Relaxed structures: P4/mmm FePt(101) on P212121 BeO2H2(101)

3 cells of FePt(101) on 1 of BeO2H2(101), with [10-1] along [010]; the film is strained by +0.8% and −0.9% in the plane and +0.0% along its normal. The learned potential PET-MAD placed the film on the substrate, for up to three pairs of terminations. DFT then relaxed up to 6 Å on each side of the interface, with the rest of the substrate held and the rest of the film rigid, and the same atoms of each slab alone.

The interface (20 Be, 18 Fe, 40 H, 40 O and 18 Pt atoms), relaxed in r2SCAN+rVV10:
136
Lattice="4.5644 0 0 0 8.2491 0 0 0 44.8" pbc="T T F"
H 0.233 6.666 6.6
O 4.046 6.993 7.092
H 2.451 4.938 7.336
H 4.278 0.174 7.591
O 4.24 1.011 8.177
H 4.12 3.844 8.287
O 2.675 4.994 8.268
O 0.467 3.542 8.456
Be 3.635 6.351 8.469
Be 0.722 2.034 8.557
Be 1.35 4.705 9.188
H 1.782 7.224 9.155
O 2.721 7.423 9.315
Be 3.232 0.699 9.396
O 0.376 5.989 9.38
O 1.944 1.692 9.479
H 2.094 2.497 10.015
H 0.281 6.143 10.336
H 0.487 0.843 10.605
O 1.824 4.2 10.662
O 4.107 0.942 10.792
H 2.765 4.224 10.908
H 2.607 7.22 11.097
H 4.245 2.687 11.36
O 4.152 3.489 11.904
Be 0.917 4.402 12.012
O 2.695 7.368 12.061
O 0.455 5.956 12.183
Be 3.648 0.448 12.279
H 4.073 6.193 12.273
H 1.791 1.334 12.94
Be 1.366 7.079 12.934
O 2.737 1.571 13.03
O 0.413 0.159 13.152
Be 3.199 3.125 13.201
O 1.87 4.038 13.308
H 1.95 4.854 13.847
H 0.332 0.302 14.119
H 0.491 3.349 14.283
O 1.827 6.577 14.414
O 4.11 3.331 14.536
H 2.773 6.559 14.667
H 2.614 1.356 14.832
H 4.232 5.054 15.104
O 4.152 5.87 15.642
Be 0.917 6.783 15.75
O 2.695 1.5 15.799
O 0.455 0.088 15.921
H 4.073 0.325 16.011
Be 3.648 2.829 16.017
Be 1.366 1.211 16.672
H 1.791 3.715 16.678
O 2.737 3.952 16.768
O 0.413 2.54 16.89
Be 3.199 5.506 16.939
O 1.87 6.419 17.046
H 1.95 7.235 17.585
H 0.332 2.684 17.857
H 0.491 5.73 18.021
O 1.827 0.709 18.152
O 4.11 5.712 18.274
H 2.773 0.691 18.405
H 2.614 3.737 18.57
H 4.232 7.436 18.842
O 4.152 0.002 19.38
Be 0.917 0.915 19.488
O 2.695 3.881 19.537
O 0.455 2.469 19.659
H 4.073 2.706 19.749
Be 3.648 5.21 19.755
Be 1.366 3.592 20.41
H 1.791 6.096 20.416
O 2.737 6.333 20.506
O 0.413 4.921 20.628
Be 3.199 7.887 20.677
O 1.87 0.551 20.784
H 1.948 1.341 21.35
H 0.314 5.047 21.594
H 0.482 8.081 21.796
O 1.803 3.096 21.929
O 4.099 8.107 22.019
H 2.749 3.138 22.128
H 2.539 6.174 22.223
H 4.354 1.506 22.765
O 2.567 6.332 23.185
O 4.242 2.293 23.337
Be 0.932 3.3 23.347
O 0.394 4.826 23.407
H 4.014 5.013 23.53
Be 3.551 7.594 23.467
O 2.627 0.495 24.148
Be 1.283 6.001 24.108
Be 3.042 1.96 24.304
H 1.721 0.205 24.358
O 0.274 7.256 24.407
O 1.962 3.019 24.592
H 2.158 3.899 25.009
O 2.019 5.476 25.442
H 0.076 7.357 25.369
H 2.926 5.814 25.533
Fe 1.719 2.747 27.394
Fe 1.698 5.347 27.401
Fe 1.746 8.196 27.502
Pt 4.007 1.321 27.678
Pt 4.022 6.826 27.74
Pt 3.998 4.046 27.763
Pt 1.715 1.315 29.651
Pt 1.711 4.054 29.666
Pt 1.715 6.798 29.656
Fe 4.018 2.662 29.907
Fe 4.021 5.436 29.917
Fe 4.017 8.2 29.901
Fe 0.972 2.683 31.91
Fe 0.977 5.432 31.911
Fe 0.972 8.185 31.898
Pt 3.227 1.308 31.997
Pt 3.234 4.058 31.995
Pt 3.234 6.809 31.992
Pt 0.314 1.309 34.155
Fe 2.596 2.684 34.155
Pt 0.314 4.059 34.155
Fe 2.596 5.434 34.155
Pt 0.314 6.809 34.155
Fe 2.596 8.184 34.155
Pt 1.916 1.309 36.353
Fe 4.198 2.684 36.353
Pt 1.916 4.059 36.353
Fe 4.198 5.434 36.353
Pt 1.916 6.809 36.353
Fe 4.198 8.184 36.353
Pt 3.517 1.309 38.55
Fe 1.235 2.684 38.55
Pt 3.517 4.059 38.55
Fe 1.235 5.434 38.55
Pt 3.517 6.809 38.55
Fe 1.235 8.184 38.55

The strained slab of P4/mmm FePt(101) alone (18 Fe and 18 Pt atoms), relaxed in r2SCAN+rVV10:
36
Lattice="4.5644 0 0 0 8.2491 0 0 0 24" pbc="T T F"
Fe 1.37 0.091 6.389
Fe 1.37 2.841 6.389
Fe 1.37 5.59 6.389
Pt 3.646 1.466 6.671
Pt 3.646 4.216 6.671
Pt 3.645 6.965 6.671
Pt 1.353 1.466 8.604
Pt 1.353 4.216 8.604
Pt 1.353 6.965 8.604
Fe 3.659 0.091 8.85
Fe 3.659 2.841 8.85
Fe 3.659 5.59 8.85
Fe 0.612 0.091 10.851
Pt 2.871 1.466 10.938
Fe 0.612 2.841 10.851
Pt 2.871 4.216 10.938
Fe 0.612 5.59 10.851
Pt 2.871 6.965 10.938
Fe 2.246 0.091 13.099
Pt 4.528 1.466 13.099
Fe 2.246 2.841 13.099
Pt 4.528 4.216 13.099
Fe 2.246 5.59 13.099
Pt 4.528 6.965 13.099
Fe 3.847 0.091 15.296
Pt 1.565 1.466 15.296
Fe 3.847 2.841 15.296
Pt 1.565 4.216 15.296
Fe 3.847 5.59 15.296
Pt 1.565 6.965 15.296
Fe 0.884 0.091 17.494
Pt 3.167 1.466 17.494
Fe 0.884 2.841 17.494
Pt 3.167 4.216 17.494
Fe 0.884 5.59 17.494
Pt 3.167 6.965 17.494
